Relaxed structures from a DFT study of the aqueous equilibrium [Si(C2H3O2)(OH)3] + H2O ⇌ [Si(C2H3O2)(OH)4]⁻ + H⁺; ligand, in any protonation state: acetate

They can include metastable forms and fragments. Learned potentials proposed many of the starting structures.

A dissolved species (2 C, 6 H, 5 O and 1 Si atoms, singlet), relaxed in B3LYP-D4 in a continuum of water:
14
pbc="F F F"
Si -0.431 1.079 0.87
O 0.379 -1.765 0.513
C 0.289 -1.119 -0.516
C 0.565 -1.631 -1.893
O -0.093 0.173 -0.498
H 0.894 -2.676 -1.857
H -0.349 -1.54 -2.501
H 1.336 -1.002 -2.366
O -1.093 2.472 0.368
O 1.015 1.234 1.6
O -1.598 0.412 1.781
H -1.439 -0.455 2.185
H -0.557 3.109 -0.13
H 1.083 1.707 2.444

A dissolved species (2 C, 8 H, 6 O and 1 Si atoms, singlet), relaxed in B3LYP-D4 in a continuum of water:
17
pbc="F F F"
Si -0.607 0.929 0.291
O 0.041 -1.394 -1.825
C 0.737 -1.329 -0.806
C 1.861 -2.283 -0.525
O 0.559 -0.418 0.123
H 1.955 -3.025 -1.326
H 1.681 -2.785 0.438
H 2.799 -1.714 -0.427
O -1.357 0.777 -1.163
O -1.828 2.483 0.519
O 0.57 2.066 0.522
O -1.335 0.298 1.638
H -1.025 -0.011 -1.656
H -2.773 2.29 0.389
H -0.988 -0.561 1.92
H -1.761 2.96 1.365
H 1.473 1.716 0.523

A dissolved species (2 C, 6 H, 5 O and 1 Si atoms, singlet), relaxed in B3LYP-D4 in a continuum of water:
14
pbc="F F F"
Si 0.052 0.435 1.38
O -1.306 0.473 -1.271
C -0.255 -0.14 -1.235
C 0.377 -0.854 -2.388
O 0.466 -0.23 -0.101
H 0.516 -1.914 -2.125
H 1.376 -0.429 -2.571
H -0.245 -0.763 -3.286
O 1.403 0.122 2.224
O -0.179 2.039 1.299
O -1.301 -0.25 1.966
H -0.984 2.387 0.887
H 1.444 0.338 3.168
H -1.363 -1.214 2.053

A dissolved species (2 C, 6 H, 5 O and 1 Si atoms, singlet), relaxed in B3LYP-D4 in a continuum of water:
14
pbc="F F F"
Si 0.14 0.388 1.395
O -1.337 0.245 -1.114
C -0.232 -0.27 -1.163
C 0.371 -0.928 -2.363
O 0.568 -0.287 -0.083
H 0.599 -1.977 -2.119
H 1.324 -0.434 -2.607
H -0.315 -0.876 -3.216
O 1.458 0.068 2.277
O -0.048 1.997 1.257
O -1.147 -0.377 2.03
H -0.841 2.358 0.83
H 1.494 0.317 3.213
H -2.032 -0.225 1.664

A dissolved species (2 C, 6 H, 5 O and 1 Si atoms, singlet), relaxed in B3LYP-D4 in a continuum of water:
14
pbc="F F F"
Si 0.44 -0.967 -1.172
O 0.304 -0.169 0.301
C -0.528 0.811 0.694
C -0.283 1.258 2.099
O -1.383 1.269 -0.047
H -0.985 2.051 2.38
H -0.386 0.396 2.776
H 0.755 1.619 2.185
O -0.746 -0.423 -2.143
O 1.938 -0.738 -1.749
O 0.384 -2.567 -0.921
H -0.457 -2.986 -0.681
H -1.283 0.292 -1.742
H 2.231 0.156 -1.982

A dissolved species (2 C, 6 H, 5 O and 1 Si atoms, singlet), relaxed in B3LYP-D4 in a continuum of water:
14
pbc="F F F"
Si 0.791 1.178 -0.304
O 0.299 -0.416 -0.152
C -0.799 -0.843 0.501
C -0.997 -2.323 0.414
O -1.525 -0.064 1.092
H -1.083 -2.613 -0.645
H -0.109 -2.832 0.821
H -1.895 -2.624 0.965
O 0.982 1.902 1.137
O 2.291 1.164 -0.922
O -0.335 1.84 -1.274
H 0.215 1.982 1.725
H 2.437 0.875 -1.835
H -0.272 2.775 -1.523

A dissolved species with 12 outer waters (2 C, 30 H, 17 O and 1 Si atoms, singlet), relaxed in B3LYP-D4 in a continuum of water:
50
pbc="F F F"
Si 0.904 1.067 -1.274
O -0.15 0.88 -4.088
C 1.056 0.738 -3.957
C 2.012 0.456 -5.073
O 1.654 0.828 -2.761
H 2.535 -0.491 -4.869
H 2.774 1.25 -5.105
H 1.482 0.398 -6.031
O 2.175 1.102 -0.274
O 0.108 2.489 -1.234
O -0.087 -0.19 -1.007
H -0.79 2.504 -1.681
H 2.014 1.33 0.701
H -1.07 -0.03 -0.825
O -3.811 -2.132 -0.246
H -4.554 -2.161 0.376
H -3.124 -2.734 0.141
O -2.597 0.281 -0.474
H -3.091 -0.573 -0.368
H -2.537 0.688 0.425
O 2.859 -2.974 0.921
H 3.24 -3.08 1.806
H 3.363 -2.225 0.512
O -1.846 -3.717 0.796
H -1.026 -3.159 0.854
H -1.614 -4.445 0.201
O 1.658 1.734 2.202
H 1.022 2.467 2.048
H 1.091 1.002 2.551
O -2.124 1.435 1.975
H -2.859 1.721 2.537
H -1.589 2.247 1.793
O -0.118 -0.218 2.982
H 0.025 -0.912 2.29
H -0.901 0.297 2.677
O -2.242 2.184 -2.446
H -1.843 1.689 -3.185
H -2.564 1.49 -1.826
O -0.378 3.444 1.325
H -0.54 4.396 1.405
H -0.215 3.269 0.37
O 0.288 -2.048 0.993
H 0.236 -1.43 0.228
H 1.211 -2.406 0.987
O 4.137 -0.848 -0.237
H 3.462 -0.134 -0.3
H 4.405 -1.022 -1.153
O -0.487 -1.397 5.444
H -0.384 -0.988 4.55
H -1.171 -2.072 5.327

A dissolved species (2 C, 7 H, 6 O and 1 Si atoms, charge -1, singlet), relaxed in B3LYP-D4 in a continuum of water:
16
pbc="F F F"
Si 0.719 0.508 -1.044
O 0.472 -0.965 1.929
C -0.587 -0.762 1.296
C -1.928 -1.101 1.902
O -0.631 -0.256 0.113
H -2.521 -1.694 1.19
H -1.811 -1.649 2.845
H -2.479 -0.166 2.089
O 0.054 1.976 -0.553
O 1.94 -0.15 -0.12
O -0.081 -0.383 -2.222
O 1.812 1.188 -2.216
H 0.459 2.72 -1.022
H 1.613 -0.522 0.734
H 0.335 -0.272 -3.089
H 2.631 1.53 -1.833

A dissolved species (2 C, 5 H, 5 O and 1 Si atoms, charge -1, singlet), relaxed in B3LYP-D4 in a continuum of water:
13
pbc="F F F"
Si -0.701 0.165 1.69
O -0.776 -0.081 -0.022
C 0.277 -0.076 -0.831
C -0.062 -0.328 -2.27
O 1.416 0.114 -0.415
H -0.507 -1.332 -2.365
H -0.82 0.398 -2.602
H 0.833 -0.256 -2.899
O 0.313 -1.031 2.237
O 0.041 1.639 1.871
O -2.127 0.106 2.306
H 1.201 -1.046 1.848
H 0.91 1.73 1.451

A dissolved species (2 C, 5 H, 5 O and 1 Si atoms, charge -1, singlet), relaxed in B3LYP-D4 in a continuum of water:
13
pbc="F F F"
Si -0.595 0.097 1.691
O -0.636 -0.155 -0.021
C 0.409 -0.251 -0.833
C 0.037 -0.361 -2.283
O 1.566 -0.247 -0.422
H -0.671 -1.193 -2.42
H -0.481 0.562 -2.589
H 0.928 -0.512 -2.903
O 0.608 -0.894 2.245
O 0.024 1.631 1.855
O -2.008 -0.172 2.285
H 1.409 -0.868 1.694
H -0.592 2.362 1.702

A dissolved species (2 C, 7 H, 6 O and 1 Si atoms, charge -1, singlet), relaxed in B3LYP-D4 in a continuum of water:
16
pbc="F F F"
Si -0.857 -0.722 0.784
O 0.6 -0.088 -0.326
C 0.762 0.978 -1.029
C 2.118 1.123 -1.679
O -0.125 1.842 -1.201
H 2.224 2.101 -2.163
H 2.236 0.328 -2.434
H 2.91 0.982 -0.929
O -0.488 -2.194 0.062
O -2.08 -1.456 1.781
O -1.91 0.364 0.086
O 0.107 -0.176 2.053
H -1.446 1.048 -0.453
H -0.274 -0.408 2.912
H -1.069 -2.898 0.383
H -2.71 -0.824 2.154

A dissolved species with 12 outer waters (2 C, 31 H, 18 O and 1 Si atoms, charge -1, singlet), relaxed in B3LYP-D4 in a continuum of water:
52
pbc="F F F"
Si -0.525 0.619 -0.161
O -0.94 -0.739 2.83
C -1.967 -0.487 2.154
C -3.332 -0.893 2.64
O -1.931 0.101 1.014
H -3.65 -1.775 2.059
H -3.312 -1.154 3.705
H -4.059 -0.091 2.449
O -1.139 2.158 0.009
O 0.629 0.105 0.938
O -1.278 -0.488 -1.195
O 0.651 0.988 -1.391
H -0.707 2.866 -0.527
H 0.233 -0.234 1.786
H -0.86 -0.547 -2.067
H 1.34 1.647 -1.156
O -1.736 -3.134 -0.307
H -1.593 -2.209 -0.592
H -0.879 -3.404 0.096
O -0.121 -3.293 3.485
H 0.594 -3.205 4.133
H -0.455 -2.377 3.352
O 2.927 1.559 1.519
H 3.627 0.888 1.347
H 2.09 1.06 1.373
O 0.674 -3.905 0.881
H 1.32 -3.217 0.601
H 0.472 -3.7 1.823
O 2.386 -1.829 0.085
H 2.335 -1.709 -0.892
H 1.775 -1.129 0.422
O 0.077 4.177 -1.463
H 0.985 3.913 -1.203
H -0.061 3.72 -2.322
O -3.898 2.367 -0.499
H -4.061 1.461 -0.842
H -2.941 2.352 -0.281
O 1.951 -1.098 -2.554
H 1.499 -0.294 -2.188
H 2.721 -0.761 -3.035
O 4.669 -0.557 0.944
H 5.244 -0.396 0.181
H 3.913 -1.088 0.588
O 2.525 2.988 -0.733
H 2.782 2.535 0.116
H 3.322 2.998 -1.283
O -4.041 -0.317 -1.42
H -4.242 -0.392 -2.365
H -3.063 -0.425 -1.361
O -0.322 2.326 -3.563
H 0.327 2.28 -4.281
H 0.04 1.741 -2.849
